Relaxed structures: R3m GeTe(11-20) on Pm-3m BaZrO3(110)

3 cells of GeTe(11-20) on 3 of BaZrO3(110), with [1-102] along [1-11]; the film is strained by +0.4% and −4.4% in the plane and +1.2% along its normal. The learned potential PET-MAD placed the film on the substrate, for up to three pairs of terminations. DFT then relaxed up to 6 Å on each side of the interface, with the rest of the substrate held and the rest of the film rigid, and the same atoms of each slab alone.

The interface (21 Ba, 33 Ge, 63 O, 33 Te and 21 Zr atoms), relaxed in r2SCAN+rVV10:
171
Lattice="4.1947 5.9322 0 -8.3894 5.9322 0 0 0 57.6" pbc="T T F"
O -6.289 4.788 7.264
O -2.095 4.788 7.264
O 2.1 4.788 7.264
O 0.003 2.798 8.206
O -4.192 8.73 8.206
O 0.003 8.73 8.206
Ba 0.002 0.053 8.259
Zr -2.096 3.191 8.331
Zr 2.099 3.191 8.331
Ba -4.193 5.985 8.259
Ba 0.002 5.985 8.259
Zr -2.096 9.123 8.331
O -6.291 7.266 9.652
O -2.097 7.266 9.652
O 2.098 7.266 9.652
O -2.099 4.259 9.978
O 2.096 4.259 9.978
O -2.099 10.191 9.978
Ba -4.194 2.973 11.308
Ba 0.001 2.973 11.308
O -4.194 5.914 11.261
O 0.001 5.914 11.261
Zr -6.292 5.969 11.262
Zr -2.097 5.969 11.262
Zr 2.097 5.969 11.262
Ba -4.194 8.905 11.308
O -4.194 11.846 11.261
O -2.097 1.483 12.76
O -6.292 4.449 12.76
O -2.097 4.449 12.76
O 2.097 4.449 12.76
O -6.292 7.415 12.76
O -2.097 7.415 12.76
Ba 0 0 14.243
O -4.195 2.966 14.243
Zr -2.097 2.966 14.243
O 0 2.966 14.243
Zr 2.097 2.966 14.243
Ba -4.195 5.932 14.243
Ba 0 5.932 14.243
O -4.195 8.898 14.243
Zr -2.097 8.898 14.243
O -2.097 1.483 15.726
O -6.292 4.449 15.726
O -2.097 4.449 15.726
O 2.097 4.449 15.726
O -6.292 7.415 15.726
O -2.097 7.415 15.726
O 0 0 17.209
Ba -4.195 2.966 17.209
Ba 0 2.966 17.209
Zr -6.292 5.932 17.209
O -4.195 5.932 17.209
Zr -2.097 5.932 17.209
O 0 5.932 17.209
Zr 2.097 5.932 17.209
Ba -4.195 8.898 17.209
O -2.097 1.483 18.692
O -6.292 4.449 18.692
O -2.097 4.449 18.692
O 2.097 4.449 18.692
O -6.292 7.415 18.692
O -2.097 7.415 18.692
Ba 0 0 20.175
O -4.195 2.966 20.175
Zr -2.097 2.966 20.175
O 0 2.966 20.175
Zr 2.097 2.966 20.175
Ba -4.195 5.932 20.175
Ba 0 5.932 20.175
O -4.195 8.898 20.175
Zr -2.097 8.898 20.175
O -2.097 1.483 21.659
O -6.292 4.449 21.659
O -2.097 4.449 21.659
O 2.097 4.449 21.659
O -6.292 7.415 21.659
O -2.097 7.415 21.659
Ba -0.025 2.976 23.103
Zr -6.291 5.939 23.135
O -4.197 5.949 23.141
O 0 5.922 23.124
Zr 2.087 5.969 23.146
Ba -4.159 8.906 23.106
Ba -0.006 8.887 23.149
O -4.191 11.851 23.133
Zr -2.084 5.928 23.153
O -2.106 4.201 24.354
O 2.117 4.307 24.503
O -2.115 10.253 24.529
O -6.303 7.233 24.787
O 2.091 7.2 24.788
O -2.075 7.301 24.756
O 0.002 2.795 25.933
Zr 2.079 3.041 25.976
O 0.007 8.778 26.024
O -4.201 8.861 26.028
Zr -2.081 3.154 26.09
Ba 4.155 5.917 26.085
Ba -4.126 6.006 26.053
Zr -2.07 9.023 26.112
Ba -0.006 6.029 26.259
O -2.109 4.852 26.931
O -6.095 4.693 27.329
O 1.898 4.455 27.41
Ge -5.819 5.843 28.838
Te -2.446 7.414 29.01
Te -0.953 3.113 29.218
Ge 1.565 4.303 29.291
Ge 0.155 8.134 29.384
Te -4.095 11.257 29.51
Te -4.621 4.367 30.964
Ge -1.844 5.089 31.013
Ge -3.324 9.066 31.237
Te -5.988 8.225 31.342
Ge -0.509 1.305 31.353
Te 0.918 6.429 31.384
Te -1.141 3.42 33.392
Ge 1.562 4.066 33.384
Te -2.512 7.256 33.442
Ge -5.499 6.199 33.528
Ge 0.113 8.079 33.522
Te -3.89 11.217 33.483
Ge -0.521 1.123 35.524
Te -4.611 4.337 35.528
Ge -1.919 5.077 35.524
Te 0.982 6.315 35.528
Te -6.009 8.292 35.528
Ge -3.317 9.032 35.524
Te -1.115 3.349 37.642
Ge 1.577 4.089 37.638
Ge -5.415 6.066 37.638
Te -2.513 7.303 37.642
Ge 0.178 8.043 37.638
Te -3.911 11.258 37.642
Ge -0.521 1.123 39.752
Te -4.611 4.337 39.756
Ge -1.919 5.077 39.752
Te 0.982 6.315 39.756
Te -6.009 8.292 39.756
Ge -3.317 9.032 39.752
Te -1.115 3.349 41.87
Ge 1.577 4.089 41.865
Ge -5.415 6.066 41.865
Te -2.513 7.303 41.87
Ge 0.178 8.043 41.865
Te -3.911 11.258 41.87
Ge -0.521 1.123 43.979
Te -4.611 4.337 43.984
Ge -1.919 5.077 43.979
Te 0.982 6.315 43.984
Te -6.009 8.292 43.984
Ge -3.317 9.032 43.979
Te -1.122 3.331 46.041
Ge 1.467 4.151 45.952
Ge -5.525 6.128 45.952
Te -2.52 7.286 46.041
Ge 0.068 8.106 45.952
Te -3.918 11.241 46.041
Te -4.62 4.365 48.223
Te 0.973 6.343 48.223
Te -6.019 8.32 48.223
Ge -0.518 1.295 48.452
Ge -1.916 5.25 48.452
Ge -3.314 9.204 48.452
Ge 1.452 4.263 50.065
Ge -5.539 6.24 50.065
Ge 0.054 8.218 50.065
Te -1.102 3.361 50.346
Te -2.501 7.316 50.346
Te -3.899 11.271 50.346

The strained slab of R3m GeTe(11-20) alone (33 Ge and 33 Te atoms), relaxed in r2SCAN+rVV10:
66
Lattice="4.1947 5.9322 0 -8.3894 5.9322 0 0 0 34.56" pbc="T T F"
Te -1.055 3.354 6.707
Te -2.454 7.309 6.709
Te -3.853 11.264 6.707
Ge 1.468 4.246 6.968
Ge -5.525 6.224 6.969
Ge 0.069 8.201 6.97
Ge -0.486 1.286 8.588
Ge -1.885 5.24 8.588
Ge -3.284 9.197 8.589
Te -4.579 4.355 8.81
Te 1.015 6.332 8.809
Te -5.977 8.31 8.81
Te -1.074 3.31 10.976
Te -2.472 7.265 10.976
Te -3.871 11.22 10.977
Ge 1.494 4.12 11.085
Ge -5.497 6.097 11.085
Ge 0.097 8.075 11.085
Ge -0.477 1.097 13.046
Ge -1.876 5.052 13.046
Ge -3.274 9.007 13.046
Te -4.567 4.312 13.051
Te 1.026 6.29 13.051
Te -5.965 8.267 13.051
Te -1.071 3.323 15.165
Ge 1.62 4.064 15.16
Ge -5.371 6.041 15.16
Te -2.47 7.278 15.165
Ge 0.222 8.018 15.16
Te -3.868 11.233 15.165
Ge -0.477 1.097 17.274
Te -4.567 4.312 17.279
Ge -1.876 5.052 17.274
Te 1.026 6.29 17.279
Te -5.965 8.267 17.279
Ge -3.274 9.007 17.274
Te -1.071 3.323 19.393
Ge 1.62 4.064 19.388
Ge -5.371 6.041 19.388
Te -2.47 7.278 19.393
Ge 0.222 8.018 19.388
Te -3.868 11.233 19.393
Ge -0.477 1.097 21.502
Te -4.567 4.312 21.507
Ge -1.876 5.052 21.502
Te 1.026 6.29 21.507
Te -5.965 8.267 21.507
Ge -3.274 9.007 21.502
Ge 1.51 4.126 23.475
Ge -5.481 6.103 23.475
Ge 0.112 8.081 23.475
Te -1.079 3.306 23.564
Te -2.477 7.261 23.564
Te -3.875 11.216 23.564
Te -4.577 4.34 25.745
Te 1.016 6.317 25.745
Te -5.975 8.295 25.745
Ge -0.474 1.27 25.975
Ge -1.872 5.224 25.975
Ge -3.271 9.179 25.975
Ge 1.496 4.238 27.588
Ge -5.496 6.215 27.588
Ge 0.097 8.192 27.588
Te -1.059 3.336 27.869
Te -2.457 7.291 27.869
Te -3.855 11.245 27.869
